Relaxed structures from a DFT study of these cases:
- bis(ethylcyclopentadienyl)ruthenium adsorbed on a full inhibitor layer of ethanol (bound by EtOH + OH* → C2H5O* + H2O; 4.7 per nm²) on amorphous Ta2O5 with 4.7 OH per nm²
- the reaction [C2H5O]* + Ru(EtCp)2 → EtCp* + [C2H5O]Ru(EtCp) (Ru(EtCp)2 = bis(ethylcyclopentadienyl)ruthenium) at a full inhibitor layer of ethanol (bound by EtOH + OH* → C2H5O* + H2O; 4.7 per nm²) on amorphous Ta2O5 with 4.7 OH per nm²
- bis(ethylcyclopentadienyl)ruthenium adsorbed on a full inhibitor layer of ethanol (bound by EtOH + OH* → C2H5O* + H2O; 4.7 per nm²), less one molecule per cell, on amorphous Ta2O5 with 4.7 OH per nm²
- the reaction O-H* + Ru(EtCp)2 → O-Ru(EtCp)* + EtCpH (Ru(EtCp)2 = bis(ethylcyclopentadienyl)ruthenium) at a full inhibitor layer of ethanol (bound by EtOH + OH* → C2H5O* + H2O; 4.7 per nm²), less one molecule per cell, on amorphous Ta2O5 with 4.7 OH per nm²
- the reaction [C2H5O]* + Ru(EtCp)2 → EtCp* + [C2H5O]Ru(EtCp) (Ru(EtCp)2 = bis(ethylcyclopentadienyl)ruthenium) at a full inhibitor layer of ethanol (bound by EtOH + OH* → C2H5O* + H2O; 4.7 per nm²), less one molecule per cell, on amorphous Ta2O5 with 4.7 OH per nm²

They can include metastable forms and reference structures, such as a clean host or a free molecule. Learned potentials proposed many of the starting structures, and made any amorphous part.

A slab (C26H54O66RuTa24), relaxed in r2SCAN+rVV10 with the first 49 atoms held:
171
Lattice="11.1278 0 0 -0.443 11.4116 0 0 0 32.5" pbc="T T F"
H 3.724 9.519 6
H 2.882 7.387 6.176
O 2.842 9.295 6.318
O 2.924 6.495 6.567
H 0.595 9.244 6.573
H 1.854 0.684 7.546
O 0.745 9.534 7.479
H 6.773 5.905 7.679
O 9.882 7.999 7.74
O 7.698 6.181 7.752
O 4.599 10.291 7.785
O 2.536 0.328 8.125
O 4.84 5.154 8.054
Ta 2.679 9.712 8.248
Ta 3.183 6.081 8.387
O 7.596 0.341 8.471
O 9.711 10.951 8.577
H 5.228 4.593 8.747
O 1.61 5.16 8.701
O 10.525 2.332 8.774
O 10.202 5.142 8.752
Ta 9.133 6.652 8.841
O 3.209 7.957 8.753
Ta 5.841 0.005 9.033
O 1.934 2.64 8.963
Ta 10.502 9.309 9.037
O 4.866 1.625 9.154
Ta 9.224 1.087 9.33
Ta 0.371 3.85 9.551
O 7.918 2.576 9.663
O 1.227 9.525 9.707
Ta 3.028 1.444 9.814
O 8.508 8.423 9.819
O 3.427 10.754 9.916
O -0.254 7.551 10.129
O 3.652 5.793 10.381
O 8.093 5.995 10.474
O 5.946 4.169 10.618
O 5.814 10.594 10.649
Ta 7.89 4.029 10.814
O 9.86 3.814 10.904
O 9.649 0.663 11.041
O 5.704 8.032 10.97
O 10.435 9.963 11.014
O 1.763 1.004 11.234
O 3.557 2.826 11.165
O 1.224 3.877 11.188
Ta 7.494 7.897 11.373
O 2.809 8.551 11.393
Ta 4.325 4.613 11.55
Ta 0.817 8.403 11.559
Ta 4.372 9.52 11.621
Ta -0.21 11.393 12.216
O 1.246 6.745 12.412
O -0.044 2.018 12.546
O 7.729 9.397 12.468
O 3.765 11.219 12.501
O 8.008 3.52 12.588
Ta 1.948 2.72 12.703
O 1.004 9.985 12.72
O 10.244 8.109 12.762
Ta 10.067 3.601 12.949
O 2.919 4.613 12.93
O 5.371 5.533 12.886
O 9.95 5.452 12.963
O 7.7 6.837 13.009
O 4.792 9.026 13.378
O 3.561 2.305 13.686
O 9.69 11.107 13.692
O 1.62 0.879 13.777
O 0.771 3.929 13.789
Ta 3.469 0.386 14.072
Ta 1.775 5.837 14.063
Ta 9.669 6.992 14.088
Ta 8.201 10.132 14.187
Ta 6.476 5.976 14.323
O 2.97 7.278 14.306
O 6.607 11.138 14.262
O 9.439 3.189 14.727
O 0.152 6.589 14.965
O 8.67 8.472 14.988
O 2.917 10.11 15.018
O 8.328 5.677 15.139
Ta 4.022 8.567 15.198
O 6.258 4.333 15.274
O 5.616 7.262 15.266
O 4.797 0.812 15.478
O 2.453 5.005 15.621
Ta 8.016 3.739 15.81
H 3.881 3.581 15.913
H 11.042 0.366 16.049
H 1.654 2.451 15.985
Ta 6.483 0.28 16.069
O 7.356 2.007 16.06
O 8.057 10.851 16.156
C 3.044 4.041 16.45
H 0.698 8.74 16.384
O 5.396 9.725 16.446
O 3.248 8.013 16.826
C 2.026 2.992 16.857
C 10.521 0.485 17.002
H 10.055 1.472 17.011
H 1.781 6.657 17.229
H 9.498 9.817 17.189
C 9.038 10.812 17.198
H 1.167 3.463 17.342
H 3.453 4.553 17.332
H 5.941 7.938 17.312
H 10.186 5.501 17.413
H 8.115 6.869 17.434
C 1.012 8.666 17.426
O 8.602 4.176 17.539
H 2.469 2.276 17.556
C 2.118 7.64 17.575
C 5.955 8.991 17.583
H 7 9.289 17.678
H 0.133 0.452 17.806
H 1.35 9.649 17.758
O 6.425 0.511 17.963
H 0.151 8.368 18.032
H 5.748 3.092 18.097
C 9.37 5.25 18.1
H 8.517 10.939 18.154
C 8.496 6.454 18.368
H 7.849 1.826 18.629
H 2.419 7.547 18.626
H 4.14 9.023 18.748
H 3.203 0.136 18.788
C 6.864 1.443 18.922
H 9.079 7.23 18.871
C 5.204 9.205 18.878
H 9.809 4.868 19.027
H 7.655 6.184 19.009
C 5.877 2.587 19.057
H 5.342 10.208 19.267
H 4.901 2.226 19.39
H 2.929 3.826 19.416
H 0.336 3.112 19.484
H 5.583 8.487 19.612
H 0.318 10.842 19.735
C 2.928 0.001 19.825
H 6.244 3.317 19.783
H 6.985 0.921 19.881
C 0.983 3.216 20.341
C 2.362 3.586 20.301
C 1.199 11.041 20.326
H 9.242 2.771 20.362
H 9.897 1.176 20.723
C 3.803 0.137 20.945
H 4.848 0.403 20.905
Ru 2.178 1.578 21.139
C 9.447 2.066 21.17
H 8.489 1.784 21.611
C 2.853 3.592 21.64
C 0.609 2.994 21.706
C 1.27 10.942 21.753
H 3.859 3.836 21.945
C 2.616 11.26 22.128
C 10.368 2.674 22.218
H 10.341 10.869 22.26
C 1.776 3.224 22.503
H 9.912 3.594 22.605
H 0.099 9.404 22.624
C 0.164 10.499 22.657
H 10.457 1.999 23.075
H 3.005 11.274 23.133
H 1.823 3.15 23.58
C 0.333 10.947 24.104
H 0.89 0.619 24.161
H 1.218 10.496 24.555
H 10.6 10.656 24.706

A slab (C26H54O66RuTa24), relaxed in r2SCAN+rVV10 with the first 49 atoms held:
171
Lattice="11.1278 0 0 -0.443 11.4116 0 0 0 32.5" pbc="T T F"
H 3.724 9.519 6
H 2.882 7.387 6.176
O 2.842 9.295 6.318
O 2.924 6.495 6.567
H 0.595 9.244 6.573
H 1.854 0.684 7.546
O 0.745 9.534 7.479
H 6.773 5.905 7.679
O 9.882 7.999 7.74
O 7.698 6.181 7.752
O 4.599 10.291 7.785
O 2.536 0.328 8.125
O 4.84 5.154 8.054
Ta 2.679 9.712 8.248
Ta 3.183 6.081 8.387
O 7.596 0.341 8.471
O 9.711 10.951 8.577
H 5.228 4.593 8.747
O 1.61 5.16 8.701
O 10.525 2.332 8.774
O 10.202 5.142 8.752
Ta 9.133 6.652 8.841
O 3.209 7.957 8.753
Ta 5.841 0.005 9.033
O 1.934 2.64 8.963
Ta 10.502 9.309 9.037
O 4.866 1.625 9.154
Ta 9.224 1.087 9.33
Ta 0.371 3.85 9.551
O 7.918 2.576 9.663
O 1.227 9.525 9.707
Ta 3.028 1.444 9.814
O 8.508 8.423 9.819
O 3.427 10.754 9.916
O -0.254 7.551 10.129
O 3.652 5.793 10.381
O 8.093 5.995 10.474
O 5.946 4.169 10.618
O 5.814 10.594 10.649
Ta 7.89 4.029 10.814
O 9.86 3.814 10.904
O 9.649 0.663 11.041
O 5.704 8.032 10.97
O 10.435 9.963 11.014
O 1.763 1.004 11.234
O 3.557 2.826 11.165
O 1.224 3.877 11.188
Ta 7.494 7.897 11.373
O 2.809 8.551 11.393
Ta 4.32 4.611 11.551
Ta 0.817 8.405 11.557
Ta 4.373 9.517 11.619
Ta -0.204 11.393 12.214
O 1.249 6.752 12.413
O 7.724 9.405 12.457
O 3.781 11.217 12.501
O -0.038 2.017 12.554
O 8.009 3.515 12.586
Ta 1.953 2.725 12.711
O 0.995 9.978 12.729
O 10.234 8.097 12.753
O 2.92 4.618 12.946
O 5.38 5.526 12.872
Ta 10.061 3.592 12.952
O 9.939 5.443 12.992
O 7.699 6.842 13.018
O 4.8 9.005 13.371
O 3.585 2.316 13.679
O 9.678 11.125 13.674
O 1.648 0.882 13.778
O 0.765 3.929 13.788
Ta 3.502 0.402 14.074
Ta 1.75 5.845 14.073
Ta 9.656 7.003 14.094
Ta 8.184 10.157 14.172
Ta 6.486 5.944 14.315
O 2.974 7.26 14.326
O 6.587 11.143 14.281
O 9.431 3.172 14.734
O 0.143 6.611 14.974
O 8.669 8.501 14.973
O 2.954 10.125 15.006
O 6.3 4.261 15.203
O 8.323 5.695 15.183
Ta 4.041 8.567 15.191
O 5.566 7.163 15.28
O 4.844 0.814 15.481
H 4.003 3.757 15.544
O 2.397 5.007 15.647
Ta 8.032 3.737 15.835
H 0.095 0.058 15.996
Ta 6.52 0.303 16.112
O 8.092 10.906 16.138
O 7.38 2.006 16.184
C 3.375 4.235 16.299
O 5.525 9.602 16.337
H 0.641 8.738 16.422
H 2.108 2.519 16.593
H 10.329 1.402 16.707
H 7.144 8.373 16.714
O 3.212 8.11 16.823
C 10.675 0.382 16.882
H 4.011 4.907 16.888
C 2.747 3.181 17.185
C 9.065 10.877 17.187
H 0.001 5.049 17.344
H 1.819 6.711 17.31
C 6.379 8.898 17.289
H 9.401 9.84 17.307
C 0.964 8.689 17.463
O 8.57 4.212 17.56
C 2.121 7.721 17.609
H 0.237 0.392 17.73
H 3.535 2.586 17.652
H 5.257 7.088 17.706
H 8.965 6.218 17.753
H 1.25 9.692 17.784
H 6.884 9.659 17.882
O 6.239 0.327 17.985
H 2.14 3.633 17.972
H 0.121 8.352 18.073
H 8.565 11.186 18.111
C 5.689 7.937 18.229
H 3.572 10.278 18.173
C 10.685 5.043 18.342
C 9.194 5.277 18.269
H 6.245 5.04 18.36
H 3.639 0.526 18.667
H 2.453 7.683 18.658
H 10.893 4.08 18.812
H 4.903 8.411 18.818
H 0.034 5.828 18.935
H 6.448 7.556 18.919
C 3.713 11.022 18.959
C 5.655 4.582 19.138
H 3.779 5.804 19.142
C 5.188 11.295 19.171
H 8.735 5.305 19.263
H 5.703 10.393 19.525
C 4.354 4.99 19.559
H 6.969 2.913 19.833
H 5.774 0.66 19.93
C 6.039 3.456 19.924
H 3.26 10.648 19.882
H 1.855 3.623 20.581
C 3.914 4.115 20.601
C 4.969 3.171 20.829
H 3.185 7.364 21.142
C 2.563 4.14 21.243
Ru 5.719 5.175 21.241
H 8.228 6.715 21.152
H 5.918 8.091 21.174
H 2.219 5.178 21.296
H 4.956 2.379 21.563
C 7.374 6.505 21.778
C 6.151 7.241 21.796
H 3.77 8.875 21.835
C 3.231 7.953 22.061
H 2.216 8.226 22.352
H 2.724 2.434 22.578
C 2.513 3.503 22.625
C 7.276 5.465 22.75
C 5.284 6.664 22.778
H 8.043 4.742 22.987
H 1.524 3.624 23.073
C 3.927 7.164 23.165
H 3.252 3.957 23.287
C 5.989 5.562 23.364
H 3.307 6.313 23.463
H 5.611 4.922 24.147
H 4.021 7.796 24.056

A slab (C26H54O66RuTa24), relaxed in r2SCAN+rVV10 with the first 49 atoms held:
171
Lattice="11.1278 0 0 -0.443 11.4116 0 0 0 32.5" pbc="T T F"
H 3.724 9.519 6
H 2.882 7.387 6.176
O 2.842 9.295 6.318
O 2.924 6.495 6.567
H 0.595 9.244 6.573
H 1.854 0.684 7.546
O 0.745 9.534 7.479
H 6.773 5.905 7.679
O 9.882 7.999 7.74
O 7.698 6.181 7.752
O 4.599 10.291 7.785
O 2.536 0.328 8.125
O 4.84 5.154 8.054
Ta 2.679 9.712 8.248
Ta 3.183 6.081 8.387
O 7.596 0.341 8.471
O 9.711 10.951 8.577
H 5.228 4.593 8.747
O 1.61 5.16 8.701
O 10.525 2.332 8.774
O 10.202 5.142 8.752
Ta 9.133 6.652 8.841
O 3.209 7.957 8.753
Ta 5.841 0.005 9.033
O 1.934 2.64 8.963
Ta 10.502 9.309 9.037
O 4.866 1.625 9.154
Ta 9.224 1.087 9.33
Ta 0.371 3.85 9.551
O 7.918 2.576 9.663
O 1.227 9.525 9.707
Ta 3.028 1.444 9.814
O 8.508 8.423 9.819
O 3.427 10.754 9.916
O -0.254 7.551 10.129
O 3.652 5.793 10.381
O 8.093 5.995 10.474
O 5.946 4.169 10.618
O 5.814 10.594 10.649
Ta 7.89 4.029 10.814
O 9.86 3.814 10.904
O 9.649 0.663 11.041
O 5.704 8.032 10.97
O 10.435 9.963 11.014
O 1.763 1.004 11.234
O 3.557 2.826 11.165
O 1.224 3.877 11.188
Ta 7.494 7.897 11.373
O 2.809 8.551 11.393
Ta 4.326 4.615 11.552
Ta 0.816 8.404 11.556
Ta 4.372 9.521 11.622
Ta -0.209 11.393 12.216
O 1.241 6.742 12.405
O -0.042 2.017 12.546
O 7.719 9.402 12.462
O 3.764 11.217 12.508
O 8.011 3.521 12.588
Ta 1.952 2.718 12.703
O 1 9.983 12.722
O 10.236 8.107 12.753
Ta 10.069 3.598 12.948
O 2.921 4.61 12.934
O 5.372 5.539 12.885
O 9.958 5.449 12.969
O 7.702 6.837 13.007
O 4.799 9.028 13.379
O 3.566 2.301 13.686
O 9.684 11.107 13.688
O 1.621 0.877 13.779
O 0.775 3.926 13.791
Ta 3.468 0.383 14.081
Ta 1.766 5.839 14.058
Ta 9.67 6.994 14.087
Ta 8.195 10.132 14.179
Ta 6.479 5.982 14.324
O 2.984 7.267 14.273
O 6.603 11.148 14.263
O 9.443 3.183 14.726
O 0.157 6.61 14.967
O 8.666 8.471 14.976
O 2.906 10.097 15.009
O 8.33 5.677 15.138
Ta 4.012 8.555 15.188
O 6.258 4.333 15.263
O 5.62 7.265 15.275
O 4.786 0.802 15.5
O 2.442 5.03 15.628
Ta 8.013 3.732 15.801
H 3.956 3.686 15.859
H 11.1 0.057 16.037
O 7.348 2.001 16.045
H 1.759 2.471 15.989
Ta 6.482 0.271 16.068
O 8.042 10.809 16.152
C 3.115 4.096 16.428
O 5.363 9.727 16.455
H 0.714 8.864 16.61
O 3.235 7.982 16.805
C 2.179 2.985 16.857
C 10.605 0.21 16.998
H 10.252 1.244 17.032
H 1.739 6.671 17.247
H 9.368 9.617 17.167
C 9.014 10.654 17.188
H 3.521 4.618 17.306
H 1.345 3.385 17.439
H 5.856 7.951 17.373
H 2.724 2.26 17.465
O 8.581 4.155 17.536
H 10.221 5.411 17.46
H 8.195 6.858 17.474
C 2.15 7.617 17.618
C 1.093 8.703 17.621
C 5.872 9.01 17.621
H 0.213 0.063 17.79
H 6.915 9.299 17.754
O 6.509 0.48 17.967
H 1.503 9.644 17.995
C 9.383 5.182 18.129
H 8.515 10.825 18.148
H 0.26 8.409 18.266
C 8.557 6.418 18.405
H 8.077 1.682 18.518
H 5.961 3.03 18.452
H 2.528 7.444 18.634
H 4.01 9.116 18.7
C 7.138 1.293 18.928
H 9.168 7.164 18.92
C 5.071 9.264 18.881
H 3.643 0.593 19.012
H 7.702 6.175 19.04
H 1.2 1.739 19.052
H 9.788 4.762 19.054
C 6.227 2.434 19.329
H 5.224 10.271 19.261
H 5.392 8.546 19.642
C 2.861 0.409 19.736
H 10.107 2.263 19.687
H 1.223 4.011 19.721
H 7.385 0.675 19.803
C 1.563 1.008 19.755
H 5.31 2.051 19.78
H 2.594 5.11 19.822
H 0.958 5.754 19.918
H 6.728 3.088 20.048
C 1.592 4.913 20.209
H 9.455 11.394 20.682
C 10.041 2.127 20.769
C 2.492 10.912 20.835
C 0.824 0.47 20.856
H 4.303 3.803 20.918
H 9.001 2.288 21.058
H 3.346 10.307 21.1
C 10.517 0.74 21.183
H 10.656 2.893 21.243
C 1.241 10.952 21.524
Ru 2.605 1.513 21.602
C 1.603 4.736 21.722
C 3.808 3.333 21.755
H 0.585 4.565 22.087
C 2.487 3.633 22.215
H 1.934 5.671 22.192
H 10.364 0.596 22.256
H 0.981 10.383 22.406
H 5.346 1.88 22.494
C 4.364 2.318 22.593
C 2.229 2.783 23.337
C 3.384 1.976 23.575
H 1.312 2.765 23.908
H 3.494 1.232 24.35

A slab (C12H36O66Ta24), relaxed in r2SCAN+rVV10 with the first 49 atoms held:
138
Lattice="11.1278 0 0 -0.443 11.4116 0 0 0 27.5" pbc="T T F"
H 3.724 9.519 6
H 2.882 7.387 6.176
O 2.842 9.295 6.318
O 2.924 6.495 6.567
H 0.595 9.244 6.573
H 1.854 0.684 7.546
O 0.745 9.534 7.479
H 6.773 5.905 7.679
O 9.882 7.999 7.74
O 7.698 6.181 7.752
O 4.599 10.291 7.785
O 2.536 0.328 8.125
O 4.84 5.154 8.054
Ta 2.679 9.712 8.248
Ta 3.183 6.081 8.387
O 7.596 0.341 8.471
O 9.711 10.951 8.577
H 5.228 4.593 8.747
O 1.61 5.16 8.701
O 10.525 2.332 8.774
O 10.202 5.142 8.752
Ta 9.133 6.652 8.841
O 3.209 7.957 8.753
Ta 5.841 0.005 9.033
O 1.934 2.64 8.963
Ta 10.502 9.309 9.037
O 4.866 1.625 9.154
Ta 9.224 1.087 9.33
Ta 0.371 3.85 9.551
O 7.918 2.576 9.663
O 1.227 9.525 9.707
Ta 3.028 1.444 9.814
O 8.508 8.423 9.819
O 3.427 10.754 9.916
O -0.254 7.551 10.129
O 3.652 5.793 10.381
O 8.093 5.995 10.474
O 5.946 4.169 10.618
O 5.814 10.594 10.649
Ta 7.89 4.029 10.814
O 9.86 3.814 10.904
O 9.649 0.663 11.041
O 5.704 8.032 10.97
O 10.435 9.963 11.014
O 1.763 1.004 11.234
O 3.557 2.826 11.165
O 1.224 3.877 11.188
Ta 7.494 7.897 11.373
O 2.809 8.551 11.393
Ta 4.326 4.616 11.552
Ta 0.816 8.402 11.558
Ta 4.372 9.52 11.621
Ta -0.209 11.392 12.217
O 1.244 6.745 12.415
O -0.043 2.016 12.547
O 7.725 9.399 12.465
O 3.768 11.217 12.506
O 8.009 3.519 12.588
Ta 1.951 2.717 12.703
O 1.001 9.982 12.722
O 10.237 8.107 12.755
Ta 10.068 3.598 12.949
O 2.921 4.61 12.934
O 5.367 5.548 12.882
O 9.955 5.449 12.966
O 7.7 6.838 13.007
O 4.795 9.023 13.378
O 3.565 2.304 13.687
O 9.688 11.107 13.691
O 1.624 0.877 13.778
O 0.772 3.925 13.789
Ta 3.473 0.386 14.079
Ta 1.771 5.832 14.065
Ta 9.67 6.992 14.086
Ta 8.199 10.129 14.183
Ta 6.474 5.986 14.322
O 2.986 7.259 14.293
O 6.603 11.133 14.265
O 9.439 3.187 14.726
O 0.154 6.602 14.967
O 8.67 8.47 14.983
O 2.912 10.1 15.009
O 8.323 5.678 15.133
Ta 4.019 8.559 15.191
O 6.249 4.335 15.257
O 5.625 7.271 15.281
O 4.796 0.806 15.489
O 2.43 5.006 15.635
Ta 8.004 3.737 15.795
H 3.89 3.615 15.911
O 7.345 2.005 16.049
H 11.088 0.197 16.082
Ta 6.487 0.273 16.073
H 1.638 2.495 16.063
O 8.048 10.827 16.155
C 3.062 4.069 16.466
H 0.721 8.888 16.49
O 5.364 9.729 16.46
O 3.23 7.992 16.809
C 2.082 3.002 16.921
C 10.556 0.345 17.024
H 10.144 1.356 17.024
H 1.7 6.692 17.159
H 9.419 9.712 17.196
C 9.014 10.73 17.205
H 3.484 4.6 17.33
H 10.172 5.473 17.372
H 8.126 6.879 17.439
H 5.875 7.958 17.381
H 2.599 2.261 17.537
H 1.27 3.44 17.507
O 8.564 4.182 17.528
C 1.053 8.722 17.517
C 2.101 7.628 17.561
C 5.874 9.017 17.631
H 0.149 0.266 17.842
H 6.912 9.322 17.771
H 1.455 9.661 17.904
O 6.49 0.492 17.969
C 9.366 5.236 18.076
H 0.19 8.433 18.122
H 5.698 3.028 18.171
H 8.492 10.883 18.155
C 8.522 6.457 18.364
H 7.866 1.861 18.631
H 2.424 7.441 18.593
H 4.015 9.037 18.716
C 6.91 1.422 18.94
H 9.131 7.222 18.853
C 5.064 9.259 18.887
H 9.815 4.839 18.99
H 7.691 6.203 19.025
C 5.868 2.509 19.116
H 5.16 10.283 19.237
H 4.92 2.08 19.446
H 5.433 8.584 19.664
H 7.073 0.888 19.884
H 6.2 3.24 19.857

A slab (C12H36O66Ta24), relaxed in r2SCAN+rVV10 with the first 49 atoms held:
138
Lattice="11.1278 0 0 -0.443 11.4116 0 0 0 27.5" pbc="T T F"
H 3.724 9.519 6
H 2.882 7.387 6.176
O 2.842 9.295 6.318
O 2.924 6.495 6.567
H 0.595 9.244 6.573
H 1.854 0.684 7.546
O 0.745 9.534 7.479
H 6.773 5.905 7.679
O 9.882 7.999 7.74
O 7.698 6.181 7.752
O 4.599 10.291 7.785
O 2.536 0.328 8.125
O 4.84 5.154 8.054
Ta 2.679 9.712 8.248
Ta 3.183 6.081 8.387
O 7.596 0.341 8.471
O 9.711 10.951 8.577
H 5.228 4.593 8.747
O 1.61 5.16 8.701
O 10.525 2.332 8.774
O 10.202 5.142 8.752
Ta 9.133 6.652 8.841
O 3.209 7.957 8.753
Ta 5.841 0.005 9.033
O 1.934 2.64 8.963
Ta 10.502 9.309 9.037
O 4.866 1.625 9.154
Ta 9.224 1.087 9.33
Ta 0.371 3.85 9.551
O 7.918 2.576 9.663
O 1.227 9.525 9.707
Ta 3.028 1.444 9.814
O 8.508 8.423 9.819
O 3.427 10.754 9.916
O -0.254 7.551 10.129
O 3.652 5.793 10.381
O 8.093 5.995 10.474
O 5.946 4.169 10.618
O 5.814 10.594 10.649
Ta 7.89 4.029 10.814
O 9.86 3.814 10.904
O 9.649 0.663 11.041
O 5.704 8.032 10.97
O 10.435 9.963 11.014
O 1.763 1.004 11.234
O 3.557 2.826 11.165
O 1.224 3.877 11.188
Ta 7.494 7.897 11.373
O 2.809 8.551 11.393
Ta 4.321 4.611 11.55
Ta 0.815 8.402 11.56
Ta 4.372 9.522 11.614
Ta -0.199 11.394 12.207
O 1.24 6.751 12.42
O 7.725 9.407 12.451
O 3.779 11.227 12.495
O -0.04 2.02 12.556
O 8.006 3.507 12.584
Ta 1.95 2.729 12.716
O 0.997 9.977 12.724
O 10.222 8.099 12.75
O 2.914 4.621 12.939
O 5.37 5.532 12.878
Ta 10.057 3.594 12.954
O 9.929 5.442 12.981
O 7.683 6.842 13.019
O 4.81 9.031 13.371
O 3.578 2.323 13.691
O 9.7 11.114 13.676
O 1.646 0.882 13.773
O 0.764 3.933 13.799
Ta 3.498 0.403 14.07
Ta 1.77 5.848 14.076
Ta 9.648 6.999 14.089
Ta 8.205 10.149 14.165
Ta 6.467 5.955 14.326
O 2.986 7.272 14.301
O 6.63 11.177 14.257
O 9.412 3.175 14.735
O 0.137 6.605 14.955
O 8.654 8.487 14.978
O 2.933 10.118 14.981
O 6.254 4.286 15.229
O 8.307 5.682 15.164
Ta 4.044 8.572 15.183
O 5.553 7.18 15.306
O 4.829 0.794 15.495
O 2.415 5.035 15.657
Ta 8 3.73 15.826
H 3.836 3.6 15.911
H -0.299 11.337 15.944
Ta 6.516 0.268 16.085
O 8.123 10.894 16.119
O 7.34 2.005 16.163
O 5.503 9.643 16.367
C 3.117 4.169 16.51
H 1.227 8.93 16.638
H 10.455 1.292 16.701
C 10.756 0.253 16.847
H 0.008 4.508 16.814
O 3.116 8.177 16.79
H 2.399 3.456 16.941
H 6.593 8.022 17.039
H 1.341 7.228 17.106
C 9.109 10.795 17.149
H 4.533 5.65 17.174
H 9.403 9.741 17.239
C 1.789 8.217 17.257
C 6.212 8.956 17.45
O 8.539 4.21 17.554
C 3.825 4.941 17.606
H 9.368 6.09 17.604
H 0.331 0.204 17.682
H 7.064 9.573 17.713
C 10.907 4.595 17.878
O 6.438 0.339 17.986
C 9.504 5.117 18.091
H 8.64 11.099 18.09
H 3.112 5.502 18.214
H 4.373 4.254 18.255
H 0.506 5.284 18.316
H -0.1 3.618 18.35
H 4.615 7.959 18.53
C 1.732 8.624 18.715
C 5.371 8.723 18.684
H 7.4 1.957 18.787
H 2.176 9.611 18.857
H 0.692 8.662 19.048
H 4.884 9.648 18.995
C 6.791 1.102 19.112
H 4.927 2.17 19.15
H 9.274 5.227 19.154
H 2.269 7.913 19.346
H 6.039 8.4 19.487
H 7.403 0.484 19.781
C 5.543 1.577 19.828
H 4.951 0.728 20.173
H 5.806 2.193 20.69

A slab (C12H36O66Ta24), relaxed in r2SCAN+rVV10 with the first 49 atoms held:
138
Lattice="11.1278 0 0 -0.443 11.4116 0 0 0 27.5" pbc="T T F"
H 3.724 9.519 6
H 2.882 7.387 6.176
O 2.842 9.295 6.318
O 2.924 6.495 6.567
H 0.595 9.244 6.573
H 1.854 0.684 7.546
O 0.745 9.534 7.479
H 6.773 5.905 7.679
O 9.882 7.999 7.74
O 7.698 6.181 7.752
O 4.599 10.291 7.785
O 2.536 0.328 8.125
O 4.84 5.154 8.054
Ta 2.679 9.712 8.248
Ta 3.183 6.081 8.387
O 7.596 0.341 8.471
O 9.711 10.951 8.577
H 5.228 4.593 8.747
O 1.61 5.16 8.701
O 10.525 2.332 8.774
O 10.202 5.142 8.752
Ta 9.133 6.652 8.841
O 3.209 7.957 8.753
Ta 5.841 0.005 9.033
O 1.934 2.64 8.963
Ta 10.502 9.309 9.037
O 4.866 1.625 9.154
Ta 9.224 1.087 9.33
Ta 0.371 3.85 9.551
O 7.918 2.576 9.663
O 1.227 9.525 9.707
Ta 3.028 1.444 9.814
O 8.508 8.423 9.819
O 3.427 10.754 9.916
O -0.254 7.551 10.129
O 3.652 5.793 10.381
O 8.093 5.995 10.474
O 5.946 4.169 10.618
O 5.814 10.594 10.649
Ta 7.89 4.029 10.814
O 9.86 3.814 10.904
O 9.649 0.663 11.041
O 5.704 8.032 10.97
O 10.435 9.963 11.014
O 1.763 1.004 11.234
O 3.557 2.826 11.165
O 1.224 3.877 11.188
Ta 7.494 7.897 11.373
O 2.809 8.551 11.393
Ta 4.318 4.605 11.548
Ta 0.814 8.412 11.562
Ta 4.371 9.518 11.61
Ta -0.212 11.402 12.215
O 1.27 6.771 12.446
O -0.045 2.029 12.549
O 7.733 9.398 12.46
O 3.761 11.225 12.478
O 8.013 3.527 12.593
Ta 1.943 2.728 12.716
O 1.003 9.992 12.722
O 10.248 8.107 12.762
O 2.916 4.628 12.938
O 5.391 5.477 12.888
Ta 10.063 3.611 12.95
O 9.959 5.459 12.958
O 7.699 6.833 13.009
O 4.786 9.035 13.37
O 3.557 2.314 13.697
O 9.671 11.129 13.672
O 1.624 0.886 13.772
O 0.769 3.936 13.801
Ta 3.48 0.387 14.052
Ta 1.763 5.841 14.084
Ta 9.659 6.998 14.095
Ta 8.189 10.144 14.177
Ta 6.494 5.931 14.318
O 6.606 11.13 14.261
O 2.939 7.303 14.403
O 9.451 3.202 14.745
O 0.137 6.584 14.974
O 8.665 8.482 14.979
O 2.937 10.135 15.042
O 8.343 5.679 15.145
O 5.581 7.204 15.215
Ta 4.055 8.591 15.2
O 6.294 4.303 15.312
O 4.874 0.813 15.387
O 2.435 5.023 15.653
Ta 8.056 3.746 15.856
H -0.308 10.554 16.026
Ta 6.516 0.308 16.095
O 7.433 1.987 16.1
H 3.913 3.693 16.084
H 10.805 0.834 16.227
O 8.066 10.867 16.173
O 5.543 9.65 16.369
C 3.293 4.442 16.591
C 10.405 11.278 16.731
O 3.347 8.133 16.913
H 3.964 5.218 16.987
H 7.258 8.673 16.973
H 1.671 6.97 17.063
C 9.035 10.86 17.224
H 1.82 3.044 17.308
H 5.757 7.829 17.311
C 6.236 8.802 17.335
H 1.465 8.677 17.478
H 3.359 0.844 17.642
O 8.592 4.162 17.595
H 10.562 4.774 17.63
C 2.146 7.818 17.569
H -0.036 11.35 17.579
C 2.487 3.81 17.709
H 9.072 9.852 17.655
O 6.027 0.561 17.905
H 9.124 0.135 18.001
H 1.879 4.563 18.216
H 3.292 10.614 18.17
H 10.475 2.36 18.262
C 9.797 4.4 18.32
H 3.148 3.345 18.445
C 3.707 0.248 18.486
C 6.207 9.283 18.767
C 5.081 0.711 18.93
H 6.762 10.204 18.935
C 10.248 3.13 19.003
C 2.404 7.495 19.027
H 9.581 5.185 19.05
H 3.095 6.654 19.114
H 5.18 9.42 19.106
H 5.062 1.771 19.217
H 2.992 0.355 19.305
H 6.656 8.495 19.377
H 1.471 7.228 19.528
H 2.84 8.352 19.546
H 0.022 3.315 19.589
H 9.466 2.758 19.667
H 5.417 0.145 19.807
